Relaxed structures: In0.3125Ga0.6875As/In0.25Al0.75P on In0.25Ga0.75As(001)

Each layer is strained to the substrate's lattice, and an alloy is one quasirandom cell.

Bulk In0.25Al0.75P, strained in its (001) plane (12 Al, 4 In and 16 P atoms), relaxed in r2SCAN+rVV10:
32
Lattice="8.1459 0 0 0 8.1459 0 0 0 10.7041" pbc="T T T"
Al 4.118 4.088 0.643
Al 8.1 4.09 0.64
Al 4.123 8.13 0.645
In 8.093 8.126 0.642
P 2.035 4.073 1.831
P 2.136 0.001 1.915
P 6.107 4.086 2.03
P 6.008 8.138 2.115
In 2.051 2.057 3.373
Al 6.092 2.052 3.382
In 2.052 6.09 3.371
Al 6.093 6.097 3.373
P 8.036 6.11 4.747
P 4.17 2.045 4.8
P 8.048 2.036 4.772
P 4.184 6.1 4.775
Al 4.116 4.087 6.047
Al 8.096 4.088 6.041
Al 8.099 8.131 6.047
Al 4.119 8.13 6.055
P 2.043 4.171 7.244
P 2.036 8.048 7.272
P 6.111 -0.001 7.408
P 6.096 4.073 7.38
In 2.058 2.052 8.668
Al 6.095 2.053 8.679
Al 2.054 6.093 8.659
Al 6.097 6.093 8.676
P 8.139 6.009 9.923
P 8.04 2.136 10.01
P 4.087 6.108 10.008
P 4.186 2.036 10.095

A superlattice of the two layers (17 Al, 24 As, 15 Ga, 16 In and 24 P atoms), relaxed in r2SCAN:
96
Lattice="8.1459 0 0 0 8.1459 0 0 0 33.518" pbc="T T T"
Ga 4.089 4.09 0.846
In 8.142 4.086 0.798
In 4.082 8.139 0.801
In 8.142 8.135 0.779
As 2.12 4.07 2.333
As 6.033 4.16 2.301
As 2.033 0.01 2.404
As 6.119 8.061 2.369
Ga 2.053 2.054 3.776
In 6.104 2.055 3.802
Ga 2.051 6.099 3.756
Ga 6.101 6.095 3.762
As 8.137 6.096 5.14
As 4.087 6.109 5.156
As 0.102 2.046 5.259
As 3.978 2.036 5.276
Ga 0.004 4.106 6.582
Ga 4.071 4.107 6.583
Ga 0.004 8.11 6.584
Ga 4.072 8.11 6.584
As 2.038 4.173 7.927
As 2.048 8.043 7.944
As 6.097 0.001 7.996
As 6.109 4.072 7.977
In 2.052 2.045 9.408
Ga 6.093 2.05 9.404
Ga 2.051 6.096 9.387
Ga 6.097 6.097 9.387
As 0.015 6.11 10.723
As 8.048 2.027 10.847
As 4.059 6.035 10.792
As 4.168 2.12 10.917
Ga 4.072 4.119 12.321
In 0.017 4.112 12.373
In 0.016 8.098 12.388
In 4.067 8.109 12.374
As 5.996 4.195 13.794
As 2.162 4.077 13.875
As 6.109 8.025 13.941
As 2.049 0.002 14.016
Ga 2.092 2.079 15.342
In 6.07 2.08 15.289
Ga 2.085 6.072 15.342
Ga 6.066 6.062 15.341
As 0.081 2.163 16.72
As 8.136 5.976 16.656
As 4.089 6.1 16.8
As 4.009 2.04 16.864
In 8.118 8.128 18.125
Al 4.088 4.082 18.209
Al 8.131 4.084 18.195
Al 4.091 8.133 18.203
P 2.032 4.093 19.413
P 6.111 4.065 19.543
P 2.117 8.129 19.472
P 6.024 0.007 19.605
Al 6.095 2.045 20.901
In 2.044 2.05 20.905
In 2.045 6.097 20.942
Al 6.096 6.1 20.864
P 4.173 2.043 22.311
P 8.041 2.035 22.29
P 4.202 6.101 22.286
P 8.015 6.11 22.266
Al 8.089 4.087 23.546
Al 4.12 4.086 23.551
Al 4.123 8.13 23.556
Al 8.092 8.13 23.55
P 2.039 4.171 24.735
P 2.033 8.046 24.754
P 6.11 0 24.898
P 6.097 4.072 24.879
Al 2.047 6.097 26.139
In 2.05 2.045 26.151
Al 6.096 2.047 26.157
Al 6.098 6.098 26.155
P 8.133 6.024 27.402
P 8.032 2.121 27.49
P 4.085 6.114 27.465
P 4.187 2.031 27.552
Al 4.12 4.089 28.777
Al 8.088 4.091 28.79
Al 4.121 8.13 28.802
In 8.075 8.125 28.853
P 2.038 4.065 29.932
P 2.152 0.01 30.078
P 6.095 4.094 30.166
P 5.965 8.133 30.311
In 2.08 2.087 31.504
Al 6.065 2.082 31.525
In 2.08 6.063 31.469
Al 6.064 6.07 31.547
P 8.05 2.044 32.819
P 8.071 6.104 32.799
P 4.143 5.989 32.947
P 4.169 2.163 32.968
